Relaxed surfaces of Ca2MgC3O9 (P31c)

Miller indices refer to the conventional cell with roughly a = 4.9 Å, c = 16.7 Å. A slab's termination, or an adsorbate's site, needn't be the most stable one. Unless it was free, the lattice is the bulk crystal's, which may come from another functional.

A (10-10) slab (18 C, 12 Ca, 6 Mg and 54 O atoms), relaxed in r2SCAN:
90
Lattice="4.8429 0 0 0 16.5984 0 0 0 31.7962" pbc="T T F"
O 2.595 7.373 7.8
O 3.136 10.283 7.862
Ca 4.635 8.459 8.165
C 2.216 6.882 8.906
C 2.57 9.956 8.933
O 0.948 6.662 9.092
O 1.289 9.928 9.097
O 3.049 6.698 9.881
O 3.328 9.543 9.934
Mg 4.735 5.625 10.469
Ca 0.025 11.283 10.538
O 1.347 4.222 10.715
O 2.178 12.234 10.731
O 3.497 4.331 11.353
C 2.235 4.375 11.62
Ca 2.436 8.291 11.744
O 0.485 6.923 11.902
C 2.605 12.583 11.876
O 3.885 12.787 12.018
O 0.736 9.839 12.192
Ca 4.837 3.025 12.838
O 1.848 4.517 12.838
O 1.823 12.674 12.899
O 2.901 1.834 13.086
C 4.83 6.877 13.102
O 3.553 9.887 13.096
O 3.551 6.852 13.212
C 4.832 9.849 13.244
Mg 0.123 13.756 13.417
O 3.493 15.136 13.672
O 0.751 6.911 14.119
C 2.337 1.59 14.188
O 1.043 1.545 14.269
O 1.344 15.07 14.316
Mg 2.427 5.624 14.426
O 0.509 9.831 14.411
C 2.608 15.073 14.58
O 4.112 4.348 14.669
Ca 2.439 11.155 14.757
O 4.339 12.57 14.917
O 3.014 1.402 15.287
O 1.302 4.356 15.601
Ca 0.02 16.55 15.639
C 0.023 4.336 15.702
O 2.98 15.088 15.819
O 2.98 6.789 15.977
C 0.023 12.635 16.094
Ca 0.02 8.251 16.157
O 1.302 12.655 16.196
O 3.014 9.701 16.51
O 4.339 4.271 16.879
Ca 2.439 2.856 17.039
O 4.112 12.648 17.127
C 2.608 6.774 17.216
O 0.509 1.532 17.385
Mg 2.427 13.924 17.37
O 1.344 6.77 17.481
O 1.043 9.844 17.528
C 2.337 9.889 17.608
O 0.751 15.21 17.678
O 3.493 6.836 18.124
Mg 0.123 5.457 18.379
C 4.832 1.55 18.552
O 3.551 15.151 18.584
O 3.553 1.588 18.7
O 2.901 10.134 18.71
C 4.83 15.176 18.694
O 1.823 4.374 18.897
Ca 4.837 11.324 18.958
O 1.848 12.817 18.958
O 0.736 1.54 19.604
O 3.885 4.488 19.779
C 2.605 4.284 19.921
O 0.485 15.223 19.894
Ca 2.436 16.59 20.052
C 2.235 12.674 20.177
O 3.497 12.63 20.443
O 2.178 3.934 21.066
O 1.347 12.522 21.082
Ca 0.025 2.984 21.258
Mg 4.735 13.924 21.327
O 3.328 1.244 21.862
O 3.049 14.998 21.916
O 1.289 1.629 22.699
O 0.948 14.962 22.704
C 2.57 1.657 22.864
C 2.216 15.181 22.891
Ca 4.635 0.16 23.631
O 3.136 1.984 23.934
O 2.595 15.672 23.996

A (10-12) slab (18 C, 12 Ca, 6 Mg and 54 O atoms), relaxed in r2SCAN with the first 52 atoms held:
90
Lattice="4.8429 0 0 0 18.5975 0 0 0 29.6063" pbc="T T F"
Ca 2.421 5.511 11.712
Ca 0 14.81 11.712
Ca 0 8.832 11.824
Mg 2.421 11.8 11.757
O 3.094 16.329 12.139
C 0 3.569 12.297
O 3.566 3.522 12.443
O 1.925 9.982 12.643
O 0.77 12.723 12.636
O 0.673 6.756 12.682
O 4.064 0.609 12.788
Mg 2.421 1.87 13.005
O 0.77 3.125 13.227
O 3.566 12.326 13.42
C 0 12.237 13.545
O 1.275 0.222 13.555
O 3.559 6.279 13.626
C 0 0.163 13.709
C 0 6.267 13.661
C 2.421 9.462 13.709
O 3.696 9.373 13.847
O 0.611 15.441 13.898
Ca 2.421 16.87 14.32
O 1.643 8.986 14.614
O 0.507 11.725 14.61
O 0.611 5.753 14.667
O 4.347 18.211 14.759
C 0 14.935 14.908
O 3.559 14.915 14.938
O 2.929 2.231 14.996
Ca 0 3.619 15.455
Mg 0 9.908 15.5
Ca 2.421 12.918 15.455
Ca 2.421 6.941 15.567
O 0.673 14.438 15.883
C 2.421 1.678 16.04
O 1.145 1.63 16.186
O 3.094 4.865 16.425
O 4.347 8.09 16.386
O 3.191 10.831 16.379
O 1.643 17.315 16.532
Mg 0 18.576 16.748
O 3.191 1.234 16.97
O 1.145 10.435 17.163
C 2.421 10.346 17.288
O 3.696 16.927 17.299
O 1.138 4.387 17.37
C 2.421 4.375 17.404
C 0 7.57 17.452
C 2.421 16.869 17.452
O 1.275 7.482 17.59
O 3.032 13.549 17.641
O 3.04 5.396 7.331
C 2.49 5.088 8.405
Ca 4.624 6.87 8.402
O 2.646 8.003 8.489
O 1.197 5.056 8.57
O 1.569 2.299 9.056
Mg 0.039 3.585 9.376
O 3.244 4.869 9.472
O 3.678 1.995 9.746
C 2.311 7.857 9.7
C 2.398 1.94 9.942
O 1.067 7.899 10.033
O 1.006 12.007 10.232
O 3.083 17.438 10.198
C 4.627 11.952 10.545
Ca 0.054 0.151 10.626
O 3.193 7.553 10.613
O 3.857 13.007 10.611
O 4.06 10.838 10.92
O 1.963 1.458 11.065
O 1.171 16.698 11.057
C 2.463 16.831 11.109
O 0.517 4.125 11.259
Ca 0.026 14.986 18.004
O 4.021 7.05 18.293
O 2.944 9.824 18.344
O 2.997 4.094 18.518
O 1.932 16.288 18.472
C 2.451 13.031 18.683
O 1.155 13.075 18.756
Ca 0.016 11.065 19.14
Ca 0.074 5.157 19.17
Mg 2.409 8.085 19.323
O 3.126 12.468 19.594
O 0.759 9.086 20.117
O 0.955 6.915 20.415
C 0.187 7.969 20.473
O 3.807 7.909 20.776

A (0001) slab (12 C, 8 Ca, 4 Mg and 36 O atoms), relaxed in r2SCAN with the first 30 atoms held:
60
Lattice="4.8429 0 0 0 8.3881 0 0 0 31.6184" pbc="T T F"
C 0 0 11.937
O 4.347 1.186 11.92
O 1.643 3.172 11.92
O 3.696 4.031 11.92
C 2.421 4.194 11.937
O 1.925 5.38 11.92
O 4.064 7.366 11.92
O 1.275 8.225 11.92
Mg 0 2.796 13.143
Mg 2.421 6.99 13.143
C 2.421 1.398 14.34
C 0 5.592 14.34
O 2.929 0.217 14.363
O 1.145 1.55 14.363
O 3.191 2.428 14.363
O 0.507 4.411 14.363
O 3.566 5.744 14.363
O 0.77 6.622 14.363
Ca 0 0 15.809
Ca 2.421 4.194 15.809
O 3.094 0.304 17.358
O 1.138 1.362 17.358
C 2.421 1.398 17.363
O 3.032 2.528 17.358
O 0.673 4.498 17.358
C 0 5.592 17.363
O 3.559 5.556 17.358
O 0.611 6.722 17.358
Ca 0 2.796 18.824
Ca 2.421 6.99 18.824
O 2.326 7.725 7.299
Ca 4.662 8.264 7.772
C 2.267 7.089 8.418
O 3.641 1.88 8.693
O 1.132 6.682 8.848
O 0.928 1.485 8.97
C 4.805 2.362 9
O 3.336 6.933 9.118
O 0.156 3.564 9.306
Ca 4.786 5.541 10.442
Ca 2.431 1.448 10.603
O 1.218 0.255 20.094
O 4.377 7.201 20.14
C 4.803 0.032 20.157
O 3.97 0.998 20.176
O 1.957 3.013 20.246
O 1.692 5.22 20.233
C 2.463 4.182 20.254
O 3.746 4.343 20.254
Mg 4.836 5.706 21.349
Mg 2.364 1.231 21.5
O 2.514 7.789 22.405
C 2.381 6.571 22.647
O 0.97 2.201 22.72
O 3.388 5.746 22.703
O 3.563 2.28 22.755
O 1.229 6.007 22.889
C 4.711 2.624 23.21
Ca 2.269 3.951 23.716
O 4.745 3.484 24.176

A (10-15) slab (24 C, 16 Ca, 8 Mg and 72 O atoms), relaxed in r2SCAN with the first 53 atoms held:
120
Lattice="4.8429 0 0 2.4214 26.7443 0 0 0 27.9493" pbc="T T F"
C 4.843 9.07 11.646
O 3.559 9.039 11.665
O 1.145 4.039 11.803
C 2.421 3.906 11.879
Ca 2.421 11.073 11.924
O 1.275 13.163 12.049
C 2.421 21.894 12.08
O 5.98 21.92 12.054
C 4.843 13.046 12.164
Mg 2.421 14.891 12.242
O 5.516 8.21 12.321
C 4.843 16.73 12.313
O 3.566 16.625 12.425
O 2.929 2.994 12.63
Ca 2.421 18.738 12.597
Mg 2.421 0.97 12.676
O 4.347 25.693 12.716
O 3.032 21.006 12.777
O 4.347 12.106 12.886
O 5.612 15.937 12.97
O 3.032 6.665 13.544
C 4.843 24.774 13.465
O 6.118 24.635 13.553
O 0.77 1.439 13.861
Ca 4.843 3.721 13.899
O 5.516 19.461 14
O 1.643 10.548 14.119
Ca 4.843 21.705 14.093
O 4.064 23.961 14.086
C 2.421 5.782 14.249
O 2.929 14.382 14.201
O 1.138 5.751 14.268
O 3.566 0.75 14.406
C 4.843 0.617 14.482
Ca 4.843 7.785 14.527
O 3.696 9.875 14.652
O 3.559 18.631 14.657
C 4.843 18.606 14.683
C 2.421 9.757 14.767
Mg 4.843 11.602 14.845
O 3.094 4.921 14.924
C 2.421 13.441 14.916
O 5.988 13.337 15.028
Ca 4.843 15.449 15.2
O 2.929 26.45 15.233
O 6.768 22.404 15.319
Mg 2.421 24.426 15.279
O 5.454 17.717 15.38
O 1.925 8.817 15.489
O 3.191 12.648 15.573
O 0.611 3.376 16.147
C 2.421 21.485 16.068
O 3.696 21.347 16.156
O 3.63 13.091 8.517
O 5.735 26.144 8.57
O 1.392 13.072 8.68
O 3.438 5.116 8.754
O 1.69 3.702 8.87
C 2.538 12.574 8.895
O 6.116 16.923 8.934
C 2.225 4.878 9.013
Ca 2.262 1.314 9.148
Ca 4.963 11.212 9.072
O 3.506 16.757 9.135
O 2.874 21.1 9.145
C 5.03 25.404 9.336
C 2.315 16.4 9.438
O 1.433 5.798 9.517
O 2.595 11.399 9.502
Ca 4.818 14.886 9.475
O 5.865 19.955 9.606
C 2.323 20.092 9.648
O 3.844 25.792 9.659
Mg 4.759 18.305 9.76
O 4.28 2.259 9.93
O 5.519 24.308 9.85
Mg 4.84 4.25 9.962
Ca 4.837 22.137 10.071
O 2.169 15.367 10.224
O 3.011 19.176 10.275
C 4.713 1.399 10.806
O 5.442 9.975 10.933
O 1.104 1.369 11.098
O 3.881 0.554 11.294
O 3.24 4.751 11.341
Ca 2.372 6.88 11.375
O 3.089 22.786 11.425
Ca 2.429 25.033 11.446
O 4.067 13.798 11.463
O 5.348 17.642 11.557
Ca 2.397 0.162 16.566
O 6.46 20.615 16.562
O 5.838 24.91 16.567
O 4.185 7.34 16.74
O 3.193 16.065 16.727
C 5.003 2.418 16.923
O 5.269 11.184 16.876
Ca 2.329 18.333 16.908
O 3.724 24.477 16.94
O 3.727 2.24 16.985
Ca 2.502 4.225 17.139
O 6.035 15.18 17.102
C 4.937 24.09 17.097
O 1.352 6.534 17.336
C 2.451 15.15 17.28
C 4.896 6.423 17.365
Mg 2.451 8.272 17.366
O 0.987 1.735 17.587
C 4.894 10.145 17.592
Ca 2.455 12.125 17.664
O 5.302 23.072 17.72
O 3.62 9.981 17.758
O 4.335 5.457 17.936
O 2.991 14.194 17.961
Mg 5.069 21.085 18.014
O 0.914 9.401 18.127
O 3.872 19.313 18.196
O 1.797 19.698 18.947
C 3.019 20.074 18.864
O 3.459 21.182 19.282
